Relaxed structures: P213 RuSi(100) on I-42d AgGaTe2(101)

4 cells of RuSi(100) on 2 of AgGaTe2(101), with [011] along [010]; the film is strained by +2.5% and −5.0% in the plane and +1.8% along its normal. The learned potential PET-MAD placed the film on the substrate, for up to three pairs of terminations. DFT then relaxed up to 6 Å on each side of the interface, with the rest of the substrate held and the rest of the film rigid, and the same atoms of each slab alone.

The interface (16 Ag, 16 Ga, 80 Ru, 80 Si and 32 Te atoms), relaxed in r2SCAN+rVV10:
224
Lattice="6.3196 0 0 0 13.6224 0 0 0 60.48" pbc="T T F"
Te 4.111 4.024 7.866
Te 0.951 10.836 7.866
Ag 6.155 2.561 8.59
Ag 2.995 9.372 8.59
Ag 5.965 5.405 9.296
Ag 2.805 12.217 9.296
Te 1.735 1.196 9.778
Te 4.894 8.007 9.778
Ga 3.245 3.361 10.227
Ga 0.085 10.172 10.227
Te 1.73 5.393 11.042
Te 4.889 12.204 11.042
Ga 0.014 0.698 11.72
Ga 3.174 7.51 11.72
Te 4.747 2.707 12.308
Te 1.588 9.518 12.308
Ag 0 4.827 13.125
Ag 3.16 11.638 13.125
Te 1.468 0.085 13.824
Te 4.628 6.896 13.824
Ag 3.16 2.155 14.524
Ag 0 8.966 14.524
Te 1.58 4.276 15.323
Te 4.74 11.087 15.323
Ga 3.16 6.293 15.924
Ga 0 13.104 15.924
Te 4.852 1.551 16.624
Te 1.692 8.362 16.624
Ga 0 3.62 17.323
Ga 3.16 10.432 17.323
Te 4.74 5.638 17.924
Te 1.58 12.449 17.924
Ag 3.16 0.948 18.723
Ag 0 7.759 18.723
Te 1.468 3.017 19.423
Te 4.628 9.828 19.423
Ag 3.16 5.086 20.123
Ag 0 11.897 20.123
Te 4.74 0.396 20.922
Te 1.58 7.207 20.922
Ga 0 2.414 21.522
Ga 3.16 9.225 21.522
Te 4.852 4.483 22.222
Te 1.692 11.294 22.222
Ga 0 6.552 22.922
Ga 3.16 13.363 22.922
Te 1.58 1.758 23.523
Te 4.74 8.569 23.523
Ag 2.774 4.155 24.093
Ag 0.011 10.668 24.322
Te 4.816 12.871 24.893
Te 1.264 6.153 25.179
Ag 3.388 7.901 25.814
Ag 0.232 1.284 25.999
Te 4.641 3.355 26.018
Te 1.684 10.003 26.475
Ga 3.296 11.984 26.823
Ga 5.864 5.394 27.131
Te 2.193 0.447 27.888
Ga 4.361 2.093 28.28
Te 4.31 7.227 28.381
Te 1.185 3.986 28.617
Te 5.213 11.727 28.649
Ga 1.301 10.003 29.051
Ru 5.428 9.535 30.231
Ru 5.58 2.669 30.28
Ru 2.422 6.005 30.263
Ru 2.246 12.917 30.304
Si 0.171 0.425 30.521
Si 0.201 7.057 30.474
Si 3.248 10.561 30.507
Si 3.391 3.721 30.555
Si 3.852 1.057 31.133
Si 0.711 4.483 31.248
Si 3.792 7.808 31.224
Ru 1.677 8.794 31.334
Si 0.665 11.325 31.261
Ru 4.858 12.237 31.317
Ru 1.757 2.06 31.437
Ru 4.924 5.411 31.428
Ru 5.67 7.882 32.639
Ru 5.672 1.045 32.698
Si 4.856 3.358 32.747
Ru 2.547 4.462 32.73
Si 1.707 6.753 32.722
Si 4.831 10.181 32.722
Ru 2.526 11.269 32.692
Si 1.675 13.592 32.712
Si 1.096 2.774 33.607
Si 4.256 6.181 33.591
Si 1.079 9.574 33.565
Si 4.222 13.008 33.581
Ru 3.239 1.872 33.8
Ru 0.088 5.305 33.796
Ru 3.222 8.658 33.759
Ru 0.053 12.078 33.756
Ru 5.568 2.766 35.028
Ru 2.412 6.177 35.036
Ru 5.56 9.57 35.008
Ru 2.388 12.977 35.025
Si 0.075 0.46 35.147
Si 3.235 10.674 35.144
Si 3.24 3.868 35.158
Si 0.085 7.278 35.155
Si 3.832 1.028 35.951
Si 0.672 4.433 35.951
Si 3.832 7.839 35.951
Si 0.672 11.245 35.951
Ru 1.694 1.953 36.153
Ru 4.853 5.359 36.153
Ru 1.694 8.764 36.153
Ru 4.853 12.17 36.153
Ru 5.669 1.08 37.409
Ru 2.509 4.485 37.409
Ru 5.669 7.891 37.409
Ru 2.509 11.297 37.409
Si 4.833 3.385 37.555
Si 1.673 6.791 37.555
Si 4.833 10.196 37.555
Si 1.673 13.602 37.555
Si 1.076 2.8 38.347
Si 4.236 6.205 38.347
Si 1.076 9.611 38.347
Si 4.236 13.017 38.347
Ru 3.217 1.878 38.541
Ru 0.057 5.284 38.541
Ru 3.217 8.689 38.541
Ru 0.057 12.095 38.541
Ru 5.559 2.741 39.805
Ru 2.399 6.146 39.805
Ru 5.559 9.552 39.805
Ru 2.399 12.958 39.805
Si 0.079 0.442 39.945
Si 3.239 3.848 39.945
Si 0.079 7.253 39.945
Si 3.239 10.659 39.945
Si 3.832 1.028 40.737
Si 0.672 4.433 40.737
Si 3.832 7.839 40.737
Si 0.672 11.245 40.737
Ru 1.694 1.953 40.938
Ru 4.853 5.359 40.938
Ru 1.694 8.764 40.938
Ru 4.853 12.17 40.938
Ru 5.669 1.08 42.195
Ru 2.509 4.485 42.195
Ru 5.669 7.891 42.195
Ru 2.509 11.297 42.195
Si 4.833 3.385 42.341
Si 1.673 6.791 42.341
Si 4.833 10.196 42.341
Si 1.673 13.602 42.341
Si 1.076 2.8 43.133
Si 4.236 6.205 43.133
Si 1.076 9.611 43.133
Si 4.236 13.017 43.133
Ru 3.217 1.878 43.327
Ru 0.057 5.284 43.327
Ru 3.217 8.689 43.327
Ru 0.057 12.095 43.327
Ru 5.559 2.741 44.591
Ru 2.399 6.146 44.591
Ru 5.559 9.552 44.591
Ru 2.399 12.958 44.591
Si 0.079 0.442 44.731
Si 3.239 3.848 44.731
Si 0.079 7.253 44.731
Si 3.239 10.659 44.731
Si 3.832 1.028 45.523
Si 0.672 4.433 45.523
Si 3.832 7.839 45.523
Si 0.672 11.245 45.523
Ru 1.694 1.953 45.724
Ru 4.853 5.359 45.724
Ru 1.694 8.764 45.724
Ru 4.853 12.17 45.724
Ru 5.669 1.08 46.981
Ru 2.509 4.485 46.981
Ru 5.669 7.891 46.981
Ru 2.509 11.297 46.981
Si 4.833 3.385 47.127
Si 1.673 6.791 47.127
Si 4.833 10.196 47.127
Si 1.673 13.602 47.127
Si 1.071 2.811 47.918
Si 4.231 6.217 47.918
Si 1.071 9.622 47.918
Si 4.231 13.028 47.918
Ru 3.218 1.864 48.096
Ru 0.059 5.269 48.096
Ru 3.218 8.675 48.096
Ru 0.059 12.081 48.096
Ru 5.527 2.757 49.369
Ru 2.368 6.162 49.369
Ru 5.527 9.568 49.369
Ru 2.368 12.974 49.369
Si 0.061 0.455 49.482
Si 3.22 3.861 49.482
Si 0.061 7.266 49.482
Si 3.22 10.672 49.482
Si 3.83 1.03 50.347
Si 0.67 4.436 50.347
Si 3.83 7.842 50.347
Si 0.67 11.247 50.347
Ru 1.671 2.008 50.394
Ru 4.83 5.414 50.394
Ru 1.671 8.819 50.394
Ru 4.83 12.225 50.394
Ru 5.773 1.065 51.735
Ru 2.613 4.471 51.735
Ru 5.773 7.876 51.735
Ru 2.613 11.282 51.735
Si 4.809 3.295 51.857
Si 1.649 6.701 51.857
Si 4.809 10.106 51.857
Si 1.649 13.512 51.857
Si 0.951 2.884 52.602
Si 4.111 6.29 52.602
Si 0.951 9.695 52.602
Si 4.111 13.101 52.602
Ru 3.102 1.672 52.65
Ru 6.262 5.078 52.65
Ru 3.102 8.483 52.65
Ru 6.262 11.889 52.65

The strained slab of P213 RuSi(100) alone (80 Ru and 80 Si atoms), relaxed in r2SCAN+rVV10:
160
Lattice="6.3196 0 0 0 13.6224 0 0 0 35.84" pbc="T T F"
Si 6.301 0.711 6.787
Si 3.141 4.117 6.787
Si 6.301 7.523 6.786
Si 3.141 10.928 6.787
Ru 5.105 2.77 6.954
Ru 1.946 6.175 6.954
Ru 5.105 9.581 6.954
Ru 1.946 12.987 6.955
Si 3.806 0.824 7.47
Si 0.646 4.23 7.47
Si 3.806 7.635 7.47
Si 0.646 11.041 7.47
Ru 1.792 2.092 7.683
Ru 4.952 5.498 7.683
Ru 1.792 8.903 7.683
Ru 4.952 12.309 7.683
Ru 5.687 1.062 9.097
Ru 2.527 4.468 9.096
Ru 5.687 7.874 9.096
Ru 2.527 11.279 9.097
Si 4.787 3.403 9.198
Si 1.627 6.808 9.198
Si 4.787 10.214 9.198
Si 1.627 13.619 9.198
Si 1.077 2.765 9.939
Si 4.237 6.171 9.939
Si 1.077 9.576 9.939
Si 4.237 12.982 9.939
Ru 3.209 1.858 10.161
Ru 0.049 5.263 10.161
Ru 3.209 8.669 10.16
Ru 0.049 12.074 10.161
Ru 5.565 2.758 11.426
Ru 2.405 6.164 11.425
Ru 5.565 9.569 11.426
Ru 2.405 12.975 11.425
Si 0.081 0.45 11.556
Si 3.241 3.855 11.556
Si 0.081 7.261 11.556
Si 3.241 10.666 11.556
Si 3.833 1.024 12.35
Si 0.673 4.43 12.35
Si 3.833 7.835 12.35
Si 0.673 11.241 12.35
Ru 1.694 1.949 12.552
Ru 4.854 5.355 12.552
Ru 1.694 8.76 12.552
Ru 4.854 12.166 12.552
Ru 5.67 1.076 13.808
Ru 2.51 4.482 13.808
Ru 5.67 7.887 13.808
Ru 2.51 11.293 13.808
Si 4.834 3.381 13.954
Si 1.674 6.787 13.954
Si 4.834 10.193 13.954
Si 1.674 13.598 13.954
Si 1.076 2.796 14.746
Si 4.236 6.202 14.746
Si 1.076 9.607 14.746
Si 4.236 13.013 14.746
Ru 3.218 1.874 14.94
Ru 0.058 5.28 14.94
Ru 3.218 8.685 14.94
Ru 0.058 12.091 14.94
Ru 5.56 2.737 16.204
Ru 2.4 6.143 16.204
Ru 5.56 9.548 16.204
Ru 2.4 12.954 16.204
Si 0.08 0.438 16.344
Si 3.24 3.844 16.344
Si 0.08 7.25 16.344
Si 3.24 10.655 16.344
Si 3.833 1.024 17.136
Si 0.673 4.43 17.136
Si 3.833 7.835 17.136
Si 0.673 11.241 17.136
Ru 1.694 1.949 17.337
Ru 4.854 5.355 17.337
Ru 1.694 8.76 17.337
Ru 4.854 12.166 17.337
Ru 5.67 1.076 18.594
Ru 2.51 4.482 18.594
Ru 5.67 7.887 18.594
Ru 2.51 11.293 18.594
Si 4.834 3.381 18.74
Si 1.674 6.787 18.74
Si 4.834 10.193 18.74
Si 1.674 13.598 18.74
Si 1.076 2.796 19.531
Si 4.236 6.202 19.531
Si 1.076 9.607 19.531
Si 4.236 13.013 19.531
Ru 3.218 1.874 19.726
Ru 0.058 5.28 19.726
Ru 3.218 8.685 19.726
Ru 0.058 12.091 19.726
Ru 5.56 2.737 20.99
Ru 2.4 6.143 20.99
Ru 5.56 9.548 20.99
Ru 2.4 12.954 20.99
Si 0.08 0.438 21.13
Si 3.24 3.844 21.13
Si 0.08 7.25 21.13
Si 3.24 10.655 21.13
Si 3.833 1.024 21.922
Si 0.673 4.43 21.922
Si 3.833 7.835 21.922
Si 0.673 11.241 21.922
Ru 1.694 1.949 22.123
Ru 4.854 5.355 22.123
Ru 1.694 8.76 22.123
Ru 4.854 12.166 22.123
Ru 5.67 1.076 23.38
Ru 2.51 4.482 23.38
Ru 5.67 7.887 23.38
Ru 2.51 11.293 23.38
Si 4.834 3.381 23.526
Si 1.674 6.787 23.526
Si 4.834 10.193 23.526
Si 1.674 13.598 23.526
Si 1.072 2.807 24.317
Si 4.232 6.213 24.317
Si 1.072 9.618 24.317
Si 4.232 13.024 24.317
Ru 3.219 1.86 24.495
Ru 0.059 5.266 24.495
Ru 3.219 8.671 24.495
Ru 0.059 12.077 24.495
Ru 5.528 2.753 25.768
Ru 2.368 6.159 25.768
Ru 5.528 9.564 25.768
Ru 2.368 12.97 25.768
Si 0.061 0.451 25.881
Si 3.221 3.857 25.881
Si 0.061 7.263 25.881
Si 3.221 10.668 25.881
Si 3.831 1.027 26.746
Si 0.671 4.432 26.746
Si 3.831 7.838 26.746
Si 0.671 11.244 26.746
Ru 1.671 2.004 26.793
Ru 4.831 5.41 26.793
Ru 1.671 8.816 26.793
Ru 4.831 12.221 26.793
Ru 5.774 1.061 28.134
Ru 2.614 4.467 28.134
Ru 5.774 7.872 28.134
Ru 2.614 11.278 28.134
Si 4.81 3.292 28.256
Si 1.65 6.697 28.256
Si 4.81 10.103 28.256
Si 1.65 13.508 28.256
Ru 3.103 1.668 29.049
Si 0.952 2.88 29.001
Ru 6.263 5.074 29.049
Si 4.112 6.286 29.001
Ru 3.103 8.48 29.049
Si 0.952 9.691 29.001
Ru 6.263 11.885 29.049
Si 4.112 13.097 29.001

The interface (16 Ag, 16 Ga, 80 Ru, 80 Si and 32 Te atoms), relaxed in r2SCAN+rVV10:
224
Lattice="6.3196 0 0 0 13.6224 0 0 0 60.48" pbc="T T F"
Te 1.66 1.263 7.859
Te 4.82 8.074 7.859
Te 1.593 5.488 8.8
Te 4.753 12.3 8.8
Ga 2.767 3.211 9.07
Ga 5.927 10.022 9.07
Ga 6.292 0.601 9.728
Ga 3.132 7.412 9.728
Te 4.864 2.736 10.491
Te 1.704 9.548 10.491
Ag 0.142 4.957 11.107
Ag 3.301 11.768 11.107
Te 1.432 0.058 11.867
Te 4.592 6.869 11.867
Ag 3.129 2.126 12.571
Ag 6.289 8.937 12.571
Te 1.58 4.276 13.386
Te 4.74 11.087 13.386
Ga 3.16 6.293 13.986
Ga 0 13.104 13.986
Te 4.852 1.551 14.686
Te 1.692 8.362 14.686
Ga 0 3.62 15.386
Ga 3.16 10.432 15.386
Te 4.74 5.638 15.987
Te 1.58 12.449 15.987
Ag 3.16 0.948 16.785
Ag 0 7.759 16.785
Te 1.468 3.017 17.485
Te 4.628 9.828 17.485
Ag 3.16 5.086 18.185
Ag 0 11.897 18.185
Te 4.74 0.396 18.984
Te 1.58 7.207 18.984
Ga 0 2.414 19.585
Ga 3.16 9.225 19.585
Te 4.852 4.483 20.285
Te 1.692 11.294 20.285
Ga 0 6.552 20.984
Ga 3.16 13.363 20.984
Te 1.58 1.758 21.585
Te 4.74 8.569 21.585
Ag 3.16 3.88 22.384
Ag 0 10.691 22.384
Te 1.468 5.949 23.084
Te 4.628 12.76 23.084
Ag 0 1.207 23.784
Ag 3.16 8.018 23.784
Te 4.812 3.447 24.5
Te 1.539 10.064 24.596
Ga 3.05 12.175 25.06
Ga 0.097 5.372 25.333
Te 1.731 0.685 25.791
Te 4.734 7.257 26.178
Ga 3.245 2.799 26.494
Ga 6.103 9.46 26.513
Te 4.896 11.739 26.842
Te 1.725 4.872 27.496
Te 4.929 1.655 28.052
Ag 0.799 13.192 28.127
Ag 4.551 6.04 28.793
Te 1.264 9.461 28.752
Ag 3.161 11.656 28.848
Ag 1.369 2.385 28.891
Ru 0.722 5.003 30.267
Si 1.778 0.255 30.44
Ru 3.863 1.602 30.435
Ru 0.78 11.639 30.4
Si 4.912 3.764 30.481
Si 1.785 7.119 30.478
Ru 3.838 8.404 30.467
Si 4.894 10.689 30.555
Si 5.478 13.428 31.112
Si 2.323 3.364 31.218
Si 5.502 6.748 31.17
Ru 0.218 2.263 31.441
Ru 3.416 5.622 31.387
Ru 0.272 9.017 31.35
Si 2.377 10.108 31.425
Ru 3.37 12.441 31.503
Si 0.14 4.301 32.736
Ru 1.017 6.571 32.694
Si 3.333 7.708 32.738
Ru 0.979 13.425 32.684
Si 3.302 0.9 32.77
Ru 4.168 3.21 32.754
Ru 4.252 10.017 32.808
Si 0.164 11.12 32.764
Si 5.881 1.468 33.623
Si 2.741 4.887 33.619
Si 5.907 8.25 33.616
Si 2.76 11.702 33.679
Ru 1.713 2.372 33.824
Ru 4.883 5.801 33.805
Ru 1.729 9.181 33.809
Ru 4.892 12.618 33.843
Ru 0.9 4.899 35.048
Ru 4.05 1.492 35.074
Ru 4.062 8.29 35.07
Ru 0.903 11.705 35.054
Si 1.733 0.381 35.183
Si 4.899 3.793 35.184
Si 1.741 7.187 35.191
Si 4.907 10.607 35.205
Si 2.331 3.225 35.993
Si 5.491 6.63 35.993
Si 2.331 10.036 35.993
Si 5.491 13.441 35.993
Ru 0.192 2.299 36.195
Ru 3.352 5.705 36.195
Ru 0.192 9.111 36.195
Ru 3.352 12.516 36.195
Ru 4.168 3.173 37.452
Ru 1.008 6.578 37.452
Ru 4.168 9.984 37.452
Ru 1.008 13.389 37.452
Si 3.332 0.867 37.598
Si 0.172 4.273 37.598
Si 3.332 7.678 37.598
Si 0.172 11.084 37.598
Si 5.894 1.453 38.389
Si 2.734 4.858 38.389
Si 5.894 8.264 38.389
Si 2.734 11.669 38.389
Ru 1.716 2.375 38.584
Ru 4.876 5.78 38.584
Ru 1.716 9.186 38.584
Ru 4.876 12.591 38.584
Ru 4.058 1.512 39.848
Ru 0.898 4.917 39.848
Ru 4.058 8.323 39.848
Ru 0.898 11.728 39.848
Si 1.738 0.405 39.987
Si 4.898 3.81 39.987
Si 1.738 7.216 39.987
Si 4.898 10.621 39.987
Si 2.331 3.225 40.779
Si 5.491 6.63 40.779
Si 2.331 10.036 40.779
Si 5.491 13.441 40.779
Ru 0.192 2.299 40.981
Ru 3.352 5.705 40.981
Ru 0.192 9.111 40.981
Ru 3.352 12.516 40.981
Ru 4.168 3.173 42.237
Ru 1.008 6.578 42.237
Ru 4.168 9.984 42.237
Ru 1.008 13.389 42.237
Si 3.332 0.867 42.384
Si 0.172 4.273 42.384
Si 3.332 7.678 42.384
Si 0.172 11.084 42.384
Si 5.894 1.453 43.175
Si 2.734 4.858 43.175
Si 5.894 8.264 43.175
Si 2.734 11.669 43.175
Ru 1.716 2.375 43.369
Ru 4.876 5.78 43.369
Ru 1.716 9.186 43.369
Ru 4.876 12.591 43.369
Ru 4.058 1.512 44.633
Ru 0.898 4.917 44.633
Ru 4.058 8.323 44.633
Ru 0.898 11.728 44.633
Si 1.738 0.405 44.773
Si 4.898 3.81 44.773
Si 1.738 7.216 44.773
Si 4.898 10.621 44.773
Si 2.331 3.225 45.565
Si 5.491 6.63 45.565
Si 2.331 10.036 45.565
Si 5.491 13.441 45.565
Ru 0.192 2.299 45.767
Ru 3.352 5.705 45.767
Ru 0.192 9.111 45.767
Ru 3.352 12.516 45.767
Ru 4.168 3.173 47.023
Ru 1.008 6.578 47.023
Ru 4.168 9.984 47.023
Ru 1.008 13.389 47.023
Si 3.332 0.867 47.169
Si 0.172 4.273 47.169
Si 3.332 7.678 47.169
Si 0.172 11.084 47.169
Si 5.889 1.442 47.96
Si 2.73 4.847 47.96
Si 5.889 8.253 47.96
Si 2.73 11.658 47.96
Ru 1.717 2.389 48.138
Ru 4.877 5.794 48.138
Ru 1.717 9.2 48.138
Ru 4.877 12.606 48.138
Ru 4.026 1.496 49.411
Ru 0.867 4.901 49.411
Ru 4.026 8.307 49.411
Ru 0.867 11.712 49.411
Si 1.719 0.392 49.524
Si 4.879 3.797 49.524
Si 1.719 7.203 49.524
Si 4.879 10.609 49.524
Ru 0.169 2.244 50.436
Si 2.329 3.222 50.39
Ru 3.329 5.65 50.436
Si 5.488 6.628 50.39
Ru 0.169 9.056 50.436
Si 2.329 10.033 50.39
Ru 3.329 12.461 50.436
Si 5.488 13.439 50.39
Ru 4.272 3.187 51.777
Ru 1.112 6.593 51.777
Ru 4.272 9.999 51.777
Ru 1.112 13.404 51.777
Si 3.308 0.957 51.9
Si 0.148 4.363 51.9
Si 3.308 7.768 51.9
Si 0.148 11.174 51.9
Si 5.77 1.369 52.645
Si 2.61 4.774 52.645
Si 5.77 8.18 52.645
Si 2.61 11.585 52.645
Ru 1.601 2.58 52.693
Ru 4.761 5.986 52.693
Ru 1.601 9.392 52.693
Ru 4.761 12.797 52.693
